Relaxed structures from a DFT study of these cases:
- Mg on Al's site in CuAl (C2/m)
- Mg on Cu's site in CuAl (C2/m)

They can include metastable forms and reference structures, such as a clean host or a free molecule. Learned potentials proposed many of the starting structures, and made any amorphous part.

A periodic cell (Al120Cu119Mg), relaxed in r2SCAN:
240
Lattice="-8.0556 -12.1939 -5.623 -8.0556 12.1939 -5.623 15.8991 0 -5.6252" pbc="T T T"
Cu -2.415 0 -15.578
Al -2.149 -2.018 -14.072
Al -0.115 0 -14.11
Al -2.149 2.018 -14.072
Al 3.826 0 -14.043
Al 1.797 -2.055 -13.843
Al -4.196 0 -13.827
Al 1.797 2.055 -13.843
Cu 5.691 -8.092 -12.62
Cu -0.289 -6.101 -12.592
Cu 5.702 -4.067 -12.592
Cu -0.293 -2.045 -12.573
Cu -6.287 0 -12.591
Cu 5.704 0 -12.589
Cu -0.293 2.045 -12.573
Cu 5.702 4.067 -12.592
Cu -0.289 6.101 -12.592
Cu 5.691 8.092 -12.62
Cu 4.054 -6.096 -12.522
Cu -1.94 -4.062 -12.534
Cu -7.93 -2.031 -12.527
Cu 4.05 -2.035 -12.531
Cu -1.96 0 -12.491
Cu -7.93 2.031 -12.527
Cu 4.05 2.035 -12.531
Cu -1.94 4.062 -12.534
Cu 4.054 6.096 -12.522
Al 6.229 -10.08 -11.278
Al 0.407 -8.131 -11.272
Al 6.401 -6.101 -11.264
Al 0.406 -4.07 -11.264
Al -5.59 -2.032 -11.271
Al 6.395 -2.035 -11.269
Al -11.579 0 -11.269
Al -5.59 2.032 -11.271
Al 6.395 2.035 -11.269
Al 0.406 4.07 -11.264
Al 6.401 6.101 -11.264
Al 0.407 8.131 -11.272
Al 6.229 10.08 -11.278
Al 3.319 -8.134 -11.219
Al -2.682 -6.097 -11.22
Cu 1.858 -6.101 -11.244
Cu -4.135 -4.065 -11.246
Al 3.308 -4.067 -11.22
Cu -10.123 -2.032 -11.245
Al -2.689 -2.036 -11.212
Cu 1.857 -2.036 -11.241
Al -8.672 0 -11.218
Cu -4.143 0 -11.233
Al 0.404 0 -11.243
Al 3.309 0 -11.218
Cu -10.123 2.032 -11.245
Al -2.689 2.036 -11.212
Cu 1.857 2.036 -11.241
Cu -4.135 4.065 -11.246
Al 3.308 4.067 -11.22
Al -2.682 6.097 -11.22
Cu 1.858 6.101 -11.244
Al 3.319 8.134 -11.219
Cu -0.338 -6.1 -9.961
Cu -6.33 -4.063 -9.964
Cu 5.648 -4.064 -9.961
Cu -0.342 -2.037 -9.953
Cu -6.332 0 -9.957
Cu 5.651 0 -9.961
Cu -0.342 2.037 -9.953
Cu -6.33 4.063 -9.964
Cu 5.648 4.064 -9.961
Cu -0.338 6.1 -9.961
Cu 3.985 -10.16 -9.876
Cu -1.983 -8.129 -9.902
Cu 5.644 -8.098 -9.93
Cu 3.999 -6.095 -9.891
Cu -1.988 -4.067 -9.898
Cu -12.28 -2.034 -9.923
Cu -7.976 -2.033 -9.896
Cu 4.003 -2.033 -9.899
Cu -13.964 0 -9.876
Cu -1.992 0 -9.885
Cu -12.28 2.034 -9.923
Cu -7.976 2.033 -9.896
Cu 4.003 2.033 -9.899
Cu -1.988 4.067 -9.898
Cu 3.999 6.095 -9.891
Cu -1.983 8.129 -9.902
Cu 5.644 8.098 -9.93
Cu 3.985 10.16 -9.876
Al -4.071 -8.132 -8.663
Al -10.069 -6.089 -8.657
Al -4.077 -4.064 -8.652
Al 7.899 -4.065 -8.652
Al 1.915 -2.035 -8.651
Al 7.899 0 -8.654
Al 1.915 2.035 -8.651
Al -4.077 4.064 -8.652
Al 7.899 4.065 -8.652
Al -10.069 6.089 -8.657
Al -4.071 8.132 -8.663
Al 1.902 -10.161 -8.645
Al 7.902 -8.114 -8.644
Al 1.911 -6.098 -8.648
Al -10.052 -2.033 -8.635
Al -4.079 0 -8.644
Al -10.052 2.033 -8.635
Al 1.911 6.098 -8.648
Al 7.902 8.114 -8.644
Al 1.902 10.161 -8.645
Al -0.106 -8.131 -8.436
Al -6.091 -6.087 -8.447
Al 5.879 -6.087 -8.424
Al -12.071 -4.077 -8.428
Al -0.106 -4.069 -8.436
Al 11.858 -4.077 -8.443
Al -6.095 -2.033 -8.435
Al 5.883 -2.033 -8.436
Al -0.106 0 -8.436
Al -6.095 2.033 -8.435
Al 5.883 2.033 -8.436
Al -12.071 4.077 -8.428
Al -0.106 4.069 -8.436
Al 11.858 4.077 -8.443
Al -6.091 6.087 -8.447
Al 5.879 6.087 -8.424
Al -0.106 8.131 -8.436
Al -2.115 -10.161 -8.226
Al -8.114 -8.114 -8.228
Al 3.858 -8.132 -8.209
Al -2.123 -6.098 -8.223
Al 9.857 -6.089 -8.214
Al -8.111 -4.065 -8.219
Al 3.865 -4.064 -8.219
Al -2.127 -2.035 -8.22
Al 9.84 -2.033 -8.236
Al -8.111 0 -8.217
Al 3.867 0 -8.227
Al -2.127 2.035 -8.22
Al 9.84 2.033 -8.236
Al -8.111 4.065 -8.219
Al 3.865 4.064 -8.219
Al -2.123 6.098 -8.223
Al 9.857 6.089 -8.214
Al -8.114 8.114 -8.228
Al 3.858 8.132 -8.209
Al -2.115 10.161 -8.226
Cu -4.198 -10.16 -6.995
Cu 1.77 -8.129 -6.969
Cu -4.211 -6.095 -6.98
Cu 1.776 -4.067 -6.973
Cu -4.215 -2.033 -6.972
Cu 7.764 -2.033 -6.976
Cu 1.779 0 -6.986
Cu 13.752 0 -6.995
Cu -4.215 2.033 -6.972
Cu 7.764 2.033 -6.976
Cu 1.776 4.067 -6.973
Cu -4.211 6.095 -6.98
Cu 1.77 8.129 -6.969
Cu -4.198 10.16 -6.995
Cu -5.857 -8.098 -6.942
Cu 0.126 -6.1 -6.91
Cu -5.86 -4.064 -6.91
Cu 6.118 -4.063 -6.907
Cu 0.129 -2.037 -6.918
Cu 12.068 -2.034 -6.949
Cu -5.863 0 -6.91
Cu 6.119 0 -6.914
Cu 0.129 2.037 -6.918
Cu 12.068 2.034 -6.949
Cu -5.86 4.064 -6.91
Cu 6.118 4.063 -6.907
Cu 0.126 6.1 -6.91
Cu -5.857 8.098 -6.942
Al -3.531 -8.134 -5.653
Al 2.469 -6.097 -5.651
Al -3.52 -4.067 -5.651
Al 2.477 -2.036 -5.659
Al -3.522 0 -5.653
Al 8.46 0 -5.653
Al 2.477 2.036 -5.659
Al -3.52 4.067 -5.651
Al 2.469 6.097 -5.651
Al -3.531 8.134 -5.653
Al -6.441 -10.08 -5.593
Cu -8.056 -8.172 -5.623
Al -0.619 -8.131 -5.6
Al -6.613 -6.101 -5.608
Cu -2.07 -6.101 -5.627
Cu -8.056 -4.071 -5.623
Al -0.619 -4.07 -5.607
Cu 3.923 -4.065 -5.625
Al -6.607 -2.035 -5.602
Cu -2.07 -2.036 -5.631
Al 5.377 -2.032 -5.601
Cu 9.911 -2.032 -5.626
Cu -8.056 0 -5.623
Al -0.616 0 -5.628
Cu 3.931 0 -5.638
Al 11.367 0 -5.603
Al -6.607 2.035 -5.602
Cu -2.07 2.036 -5.631
Al 5.377 2.032 -5.601
Cu 9.911 2.032 -5.626
Cu -8.056 4.071 -5.623
Al -0.619 4.07 -5.607
Cu 3.923 4.065 -5.625
Al -6.613 6.101 -5.608
Cu -2.07 6.101 -5.627
Al -0.619 8.131 -5.6
Cu -8.056 8.172 -5.623
Al -6.441 10.08 -5.593
Cu 1.748 0 -4.38
Cu -5.903 -8.092 -4.251
Cu -4.266 -6.096 -4.349
Cu 0.077 -6.101 -4.279
Cu -5.914 -4.067 -4.279
Cu 1.728 -4.062 -4.337
Cu -4.262 -2.035 -4.34
Cu 0.081 -2.045 -4.298
Cu 7.718 -2.031 -4.344
Cu -5.916 0 -4.283
Cu 6.074 0 -4.28
Cu -4.262 2.035 -4.34
Cu 0.081 2.045 -4.298
Cu 7.718 2.031 -4.344
Cu -5.914 4.067 -4.279
Cu 1.728 4.062 -4.337
Cu -4.266 6.096 -4.349
Cu 0.077 6.101 -4.279
Cu -5.903 8.092 -4.251
Al -2.009 -2.055 -3.028
Al 3.984 0 -3.044
Al -2.009 2.055 -3.028
Al 1.936 -2.018 -2.8
Al -4.038 0 -2.829
Al -0.097 0 -2.761
Al 7.95 0 -2.813
Al 1.936 2.018 -2.8
Cu 2.203 0 -1.294
Mg 0 0 0

A periodic cell (Al120Cu119Mg), relaxed in r2SCAN:
240
Lattice="-8.0556 -12.1939 -5.623 -8.0556 12.1939 -5.623 15.8991 0 -5.6252" pbc="T T T"
Cu -2.403 0 -15.573
Al -0.153 0 -14.269
Al 3.81 -4.067 -14.06
Al -2.173 -2.034 -14.054
Al -8.165 0 -14.054
Al -2.173 2.034 -14.053
Al 3.81 4.067 -14.06
Al 1.796 -2.036 -13.844
Al -4.191 0 -13.841
Al 1.796 2.036 -13.844
Cu 5.703 -8.129 -12.597
Cu -0.291 -6.098 -12.6
Cu 5.691 -4.073 -12.606
Cu -0.291 -2.032 -12.594
Cu -6.282 0 -12.594
Cu 5.685 0 -12.605
Cu -0.291 2.032 -12.594
Cu 5.691 4.073 -12.606
Cu -0.291 6.098 -12.6
Cu 5.703 8.129 -12.597
Cu 4.046 -6.101 -12.536
Cu -1.937 -4.065 -12.529
Cu -7.931 -2.034 -12.537
Cu 4.044 -2.035 -12.537
Cu -1.937 0 -12.533
Cu -7.931 2.034 -12.537
Cu 4.044 2.035 -12.537
Cu -1.937 4.065 -12.529
Cu 4.046 6.101 -12.536
Al 6.404 -10.16 -11.255
Al 0.401 -8.129 -11.274
Al 6.376 -6.109 -11.271
Cu -4.132 -4.066 -11.25
Al 0.402 -4.065 -11.272
Cu 7.818 -4.11 -11.251
Al -5.584 -2.034 -11.289
Al 6.366 -2.04 -11.271
Al -11.576 0 -11.272
Cu -4.132 0 -11.253
Al 0.404 0 -11.27
Al -5.584 2.034 -11.289
Al 6.366 2.04 -11.271
Cu -4.132 4.066 -11.25
Al 0.402 4.065 -11.272
Cu 7.818 4.11 -11.251
Al 6.376 6.109 -11.271
Al 0.401 8.129 -11.274
Al 6.404 10.16 -11.255
Al 3.303 -8.13 -11.227
Cu 7.845 -8.132 -11.245
Al -2.681 -6.096 -11.22
Cu 1.853 -6.098 -11.249
Al 3.306 -4.066 -11.224
Cu -10.125 -2.032 -11.249
Al -2.681 -2.032 -11.22
Cu 1.854 -2.033 -11.247
Cu -16.101 0 -11.238
Al -8.671 0 -11.226
Al 3.303 0 -11.226
Cu -10.125 2.032 -11.249
Al -2.681 2.032 -11.22
Cu 1.854 2.033 -11.247
Al 3.306 4.066 -11.224
Al -2.681 6.096 -11.22
Cu 1.853 6.098 -11.249
Al 3.303 8.13 -11.227
Cu 7.845 8.132 -11.245
Cu 5.646 -8.132 -9.961
Cu -0.341 -6.096 -9.964
Cu -6.33 -4.073 -9.974
Cu 5.641 -4.066 -9.96
Cu -12.321 -2.034 -9.963
Cu -0.341 -2.033 -9.959
Cu -6.326 0 -9.956
Cu 5.64 0 -9.967
Cu -12.321 2.034 -9.963
Cu -0.341 2.033 -9.959
Cu -6.33 4.073 -9.974
Cu 5.641 4.066 -9.96
Cu -0.341 6.096 -9.964
Cu 5.646 8.132 -9.961
Cu 4.002 -10.162 -9.891
Cu -1.987 -8.128 -9.897
Cu 3.999 -6.1 -9.898
Cu -1.987 -4.063 -9.895
Cu -7.982 -2.037 -9.907
Cu 3.996 -2.032 -9.897
Cu -13.965 0 -9.894
Cu -1.982 0 -9.9
Cu -7.982 2.037 -9.907
Cu 3.996 2.032 -9.897
Cu -1.987 4.063 -9.895
Cu 3.999 6.1 -9.898
Cu -1.987 8.128 -9.897
Cu 4.002 10.162 -9.891
Al -4.076 -8.13 -8.651
Al -10.067 -6.095 -8.653
Al 1.911 -6.098 -8.653
Al -4.069 -4.076 -8.657
Al 7.889 -4.072 -8.655
Al -10.073 -2.039 -8.655
Al 1.91 -2.033 -8.653
Al -4.065 0 -8.67
Al -10.073 2.039 -8.655
Al 1.91 2.033 -8.653
Al -4.069 4.076 -8.657
Al 7.889 4.072 -8.655
Al -10.067 6.095 -8.653
Al 1.911 6.098 -8.653
Al -4.076 8.13 -8.651
Al 1.912 -10.161 -8.646
Al 7.899 -8.128 -8.65
Al 7.845 0 -8.592
Al 7.899 8.128 -8.65
Al 1.912 10.161 -8.646
Al -6.061 -2.055 -8.492
Al -6.061 2.055 -8.492
Al -0.105 -8.128 -8.438
Al -6.093 -6.109 -8.442
Al 5.878 -6.099 -8.433
Al -0.106 -4.066 -8.436
Al 5.865 -2.035 -8.423
Al -12.088 0 -8.437
Al -0.105 0 -8.436
Al 5.865 2.035 -8.423
Al -0.106 4.066 -8.436
Al -6.093 6.109 -8.442
Al 5.878 6.099 -8.433
Al -0.105 8.128 -8.438
Al -8.139 0 -8.252
Al -2.126 -10.159 -8.218
Al -8.104 -8.121 -8.216
Al 3.865 -8.13 -8.22
Al -2.12 -6.101 -8.219
Al 9.854 -6.089 -8.223
Al -8.11 -4.056 -8.223
Al 3.863 -4.068 -8.22
Al 9.868 -2.095 -8.163
Al -2.129 -2.035 -8.214
Al 3.86 0 -8.221
Al -2.129 2.035 -8.214
Al 9.868 2.095 -8.163
Al -8.11 4.056 -8.223
Al 3.863 4.068 -8.22
Al -2.12 6.101 -8.219
Al 9.854 6.089 -8.223
Al -8.104 8.121 -8.216
Al 3.865 8.13 -8.22
Al -2.126 10.159 -8.218
Cu -4.212 -10.161 -6.972
Cu 1.775 -8.128 -6.976
Cu -4.209 -6.102 -6.978
Cu 1.777 -4.067 -6.976
Cu 7.755 -2.032 -6.963
Cu -5.903 0 -7.016
Cu 1.774 0 -6.974
Cu 7.755 2.032 -6.963
Cu 1.777 4.067 -6.976
Cu -4.209 6.102 -6.978
Cu 1.775 8.128 -6.976
Cu -4.212 10.161 -6.972
Cu -5.858 -8.132 -6.905
Cu 0.129 -6.098 -6.911
Cu -5.853 -4.103 -6.936
Cu 6.114 -4.066 -6.906
Cu -4.23 -2.017 -6.95
Cu 0.133 -2.037 -6.914
Cu 12.125 -2.035 -6.89
Cu 6.095 0 -6.879
Cu 13.79 0 -6.945
Cu -4.23 2.017 -6.95
Cu 0.133 2.037 -6.914
Cu 12.125 2.035 -6.89
Cu -5.853 4.103 -6.936
Cu 6.114 4.066 -6.906
Cu 0.129 6.098 -6.911
Cu -5.858 8.132 -6.905
Al -6.7 -2.122 -5.777
Al -6.7 2.122 -5.777
Al 2.472 -6.096 -5.654
Al 2.468 -2.034 -5.65
Al -3.382 0 -5.698
Al 2.468 2.034 -5.65
Al 2.472 6.096 -5.654
Al -6.598 -10.161 -5.596
Al -3.52 -8.13 -5.647
Al -0.618 -8.128 -5.604
Al -6.602 -6.103 -5.595
Cu -2.067 -6.1 -5.623
Al -3.517 -4.068 -5.649
Al -0.605 -4.072 -5.601
Cu 3.921 -4.066 -5.623
Cu -2.047 -2.055 -5.625
Al 5.365 -2.036 -5.584
Cu 9.91 -2.034 -5.603
Cu -8.078 0 -5.639
Al -0.583 0 -5.599
Cu 3.916 0 -5.619
Al 8.459 0 -5.637
Al 11.361 0 -5.595
Al 5.365 2.036 -5.584
Cu 9.91 2.034 -5.603
Cu -2.047 2.055 -5.625
Al -3.517 4.068 -5.649
Al -0.605 4.072 -5.601
Cu 3.921 4.066 -5.623
Al -6.602 6.103 -5.595
Cu -2.067 6.1 -5.623
Al -3.52 8.13 -5.647
Al -0.618 8.128 -5.604
Al -6.598 10.161 -5.596
Mg -5.869 0 -4.441
Cu -5.912 -8.126 -4.27
Cu -4.267 -6.096 -4.343
Cu 0.078 -6.098 -4.275
Cu 1.728 -4.064 -4.343
Cu -5.916 -4.036 -4.285
Cu -4.241 -2.031 -4.322
Cu 0.089 -2.037 -4.272
Cu 7.713 -2.032 -4.331
Cu 1.733 0 -4.334
Cu 6.065 0 -4.266
Cu -4.241 2.031 -4.322
Cu 0.089 2.037 -4.272
Cu 7.713 2.032 -4.331
Cu -5.916 4.036 -4.285
Cu 1.728 4.064 -4.343
Cu -4.267 6.096 -4.343
Cu 0.078 6.098 -4.275
Cu -5.912 8.126 -4.27
Al -1.988 -2.054 -3.015
Al 3.98 0 -3.022
Al -1.988 2.054 -3.015
Al -4.017 -4.073 -2.82
Al 1.965 -2.034 -2.81
Al -3.931 0 -2.785
Al 1.965 2.034 -2.81
Al -4.017 4.073 -2.82
Al -0.047 0 -2.596
Cu 2.2 0 -1.284

A periodic cell (Al120Cu119Mg), relaxed in r2SCAN:
240
Lattice="-8.0556 -12.1939 -5.623 -8.0556 12.1939 -5.623 15.8991 0 -5.6252" pbc="T T T"
Cu -2.439 -0.021 -15.636
Al -0.169 -0.01 -14.289
Al -2.183 -2.032 -14.053
Al -8.17 0.002 -14.052
Al -2.169 2.019 -14.064
Al 3.816 4.069 -14.056
Al 1.798 -2.032 -13.844
Al -4.181 0.004 -13.815
Al 1.798 2.03 -13.846
Cu 5.699 -8.128 -12.598
Cu -0.292 -6.088 -12.605
Cu 5.695 -4.066 -12.598
Cu -0.294 -2.032 -12.601
Cu -6.288 0.002 -12.586
Cu 5.695 0.001 -12.598
Cu -0.292 2.024 -12.605
Cu 5.699 4.063 -12.598
Cu -0.295 6.09 -12.6
Cu 5.727 8.129 -12.622
Cu 4.05 -6.098 -12.533
Cu -1.935 -4.062 -12.522
Cu -7.937 -2.032 -12.517
Cu 4.049 -2.032 -12.534
Cu -1.935 -0.002 -12.522
Cu -7.93 2.034 -12.53
Cu 4.05 2.034 -12.533
Cu -1.941 4.06 -12.534
Cu 4.051 6.108 -12.502
Al 6.399 -10.158 -11.274
Al 0.384 -8.112 -11.273
Cu 1.852 -6.086 -11.25
Al 6.391 -6.097 -11.271
Al 0.402 -4.06 -11.274
Al -5.59 -2.032 -11.265
Al 6.391 -2.032 -11.276
Al -11.574 0.002 -11.269
Al 0.402 -0.005 -11.274
Al -5.588 2.033 -11.27
Cu 1.852 2.022 -11.25
Al 6.391 2.032 -11.271
Al 0.384 4.047 -11.273
Al 6.399 6.094 -11.274
Al 0.376 8.119 -11.269
Al 3.303 -8.116 -11.223
Al -2.683 -6.095 -11.224
Cu -4.137 -4.065 -11.239
Al 3.309 -4.062 -11.225
Cu -10.126 -2.032 -11.242
Al -2.685 -2.032 -11.215
Cu 1.854 -2.032 -11.25
Al -8.675 0.002 -11.213
Cu -4.137 0 -11.239
Al 3.309 -0.002 -11.225
Cu -10.122 2.035 -11.244
Al -2.683 2.03 -11.224
Cu -4.133 4.061 -11.248
Al 3.303 4.051 -11.223
Al -2.68 6.093 -11.222
Cu 1.829 6.05 -11.239
Al 6.561 10.162 -11.221
Al 3.202 8.046 -11.084
Cu 5.649 -8.129 -9.963
Cu -0.343 -6.09 -9.963
Cu -6.332 -4.065 -9.955
Cu 5.649 -4.065 -9.964
Cu -12.314 -2.032 -9.955
Cu -0.34 -2.032 -9.961
Cu -6.332 0.001 -9.955
Cu 5.649 0 -9.964
Cu -12.315 2.034 -9.959
Cu -0.343 2.026 -9.963
Cu -6.328 4.064 -9.965
Cu 5.649 4.064 -9.963
Cu -0.35 6.088 -9.955
Cu 5.617 8.15 -10.013
Cu 3.998 -10.126 -9.875
Cu -1.99 -8.124 -9.896
Cu 3.999 -6.092 -9.898
Cu -1.989 -4.064 -9.894
Cu -7.979 -2.032 -9.892
Cu 4.002 -2.032 -9.9
Cu -13.961 0.005 -9.892
Cu -1.989 -0.001 -9.894
Cu -7.977 2.034 -9.896
Cu 3.999 2.027 -9.898
Cu -1.99 4.059 -9.896
Cu 3.998 6.062 -9.875
Cu -1.989 8.125 -9.896
Cu 3.955 10.162 -9.834
Al -4.077 -8.125 -8.652
Al 7.898 -8.135 -8.654
Al 1.91 -6.098 -8.653
Al 7.89 -4.086 -8.657
Al 1.915 -2.032 -8.656
Al 7.89 0.022 -8.657
Al 1.91 2.033 -8.653
Al -4.077 4.06 -8.652
Al 7.898 4.07 -8.654
Al -4.072 8.126 -8.653
Al 7.887 8.14 -8.666
Al 1.906 -10.161 -8.644
Al -10.066 -6.096 -8.65
Al -4.078 -4.066 -8.649
Al -10.066 -2.032 -8.647
Al -4.078 0.001 -8.649
Al -10.066 2.032 -8.65
Al -10.057 6.072 -8.644
Al 1.906 6.096 -8.644
Al 1.885 10.162 -8.623
Al -0.11 -8.123 -8.433
Al -6.095 -6.099 -8.437
Al 5.878 -6.101 -8.436
Al -12.082 -4.066 -8.433
Al -0.105 -4.065 -8.436
Al -6.094 -2.032 -8.435
Al 5.884 -2.032 -8.44
Al -12.082 0.002 -8.433
Al -0.105 0 -8.436
Al -6.095 2.034 -8.437
Al 5.878 2.037 -8.436
Al -0.11 4.059 -8.433
Al 11.872 4.061 -8.433
Al -6.085 6.092 -8.442
Al 5.887 6.11 -8.441
Al -0.114 8.128 -8.429
Al 9.78 -2.032 -8.285
Al -2.125 -10.157 -8.218
Al -8.107 -8.125 -8.217
Al 3.864 -8.126 -8.216
Al -2.123 -6.094 -8.219
Al 9.856 -6.109 -8.218
Al -8.115 -4.065 -8.219
Al 3.864 -4.065 -8.224
Al -2.128 -2.032 -8.225
Al -8.115 0.001 -8.219
Al 3.864 0 -8.224
Al -2.123 2.029 -8.219
Al 9.856 2.044 -8.218
Al -8.107 4.06 -8.217
Al 3.864 4.061 -8.216
Al -2.125 6.092 -8.218
Al 9.854 6.099 -8.223
Al -8.09 8.113 -8.232
Al 3.875 8.126 -8.192
Al -2.126 10.162 -8.217
Cu -4.21 -10.159 -6.974
Cu 1.773 -8.127 -6.972
Cu -4.212 -6.099 -6.979
Cu 1.778 -4.066 -6.978
Cu -4.219 -2.032 -6.964
Cu 7.752 -2.032 -6.966
Cu 1.778 0.001 -6.978
Cu 13.782 0 -6.999
Cu -4.212 2.034 -6.979
Cu 7.76 2.039 -6.977
Cu 1.773 4.062 -6.972
Cu -4.21 6.094 -6.974
Cu 1.767 8.127 -6.963
Cu -4.209 10.162 -6.974
Cu -5.857 -8.127 -6.909
Cu 0.129 -6.095 -6.906
Cu -5.863 -4.068 -6.913
Cu 6.112 -4.066 -6.912
Cu 0.134 -2.032 -6.923
Cu -5.863 0.003 -6.913
Cu 6.112 0.001 -6.912
Cu 0.129 2.03 -6.906
Cu 12.106 2.021 -6.879
Cu -5.857 4.062 -6.909
Cu 6.115 4.07 -6.911
Cu 0.126 6.096 -6.907
Cu -5.848 8.123 -6.914
Mg 12.15 -2.032 -6.796
Al -3.516 -8.131 -5.651
Al 2.475 -6.099 -5.654
Al -3.522 -4.063 -5.665
Al 2.479 -2.032 -5.659
Al -3.522 -0.001 -5.665
Al 2.475 2.034 -5.654
Al -3.516 4.067 -5.651
Cu -8.03 -12.166 -5.631
Al -6.588 -10.152 -5.599
Cu -8.054 -8.127 -5.624
Al -0.615 -8.129 -5.598
Al -6.608 -6.099 -5.604
Cu -2.066 -6.096 -5.622
Cu -8.057 -4.064 -5.628
Al -0.611 -4.065 -5.601
Cu 3.926 -4.067 -5.628
Al -6.597 -2.032 -5.607
Cu -2.061 -2.032 -5.649
Al 5.372 -2.032 -5.598
Cu 9.89 -2.032 -5.618
Cu -8.057 -0.001 -5.628
Al -0.611 0 -5.601
Cu 3.926 0.002 -5.628
Al 8.432 0.01 -5.646
Al -6.608 2.034 -5.604
Cu -2.066 2.031 -5.622
Al 5.376 2.036 -5.599
Cu 9.884 2.079 -5.616
Cu -8.054 4.063 -5.624
Al -0.615 4.064 -5.598
Cu 3.922 4.068 -5.625
Al -6.588 6.087 -5.599
Cu -2.067 6.095 -5.621
Al 2.468 6.096 -5.647
Cu -8.03 8.102 -5.631
Al -3.519 8.127 -5.646
Al -0.619 8.127 -5.59
Al -6.56 10.162 -5.604
Al 11.258 0.083 -5.461
Cu -4.266 -6.108 -4.358
Cu -4.266 2.044 -4.358
Cu -5.909 -8.127 -4.269
Cu 0.085 -6.1 -4.278
Cu -5.913 -4.069 -4.278
Cu 1.74 -4.069 -4.348
Cu -4.239 -2.032 -4.29
Cu 0.12 -2.032 -4.308
Cu 7.703 -2.032 -4.334
Cu -5.913 0.004 -4.278
Cu 1.74 0.005 -4.348
Cu 6.067 0.004 -4.273
Cu 0.085 2.035 -4.278
Cu 7.706 2.042 -4.332
Cu -5.909 4.062 -4.269
Cu 1.727 4.065 -4.342
Cu -4.259 6.095 -4.336
Cu 0.078 6.095 -4.273
Cu -5.905 8.125 -4.269
Al -1.945 -2.032 -3.095
Al 3.983 0.003 -3.03
Al -2.002 2.058 -3.021
Al -4.004 -4.131 -2.854
Al -4.004 0.066 -2.854
Al 1.97 -2.032 -2.816
Al 1.971 2.038 -2.819
Al -0.034 0.016 -2.609
Cu 2.208 0.006 -1.291
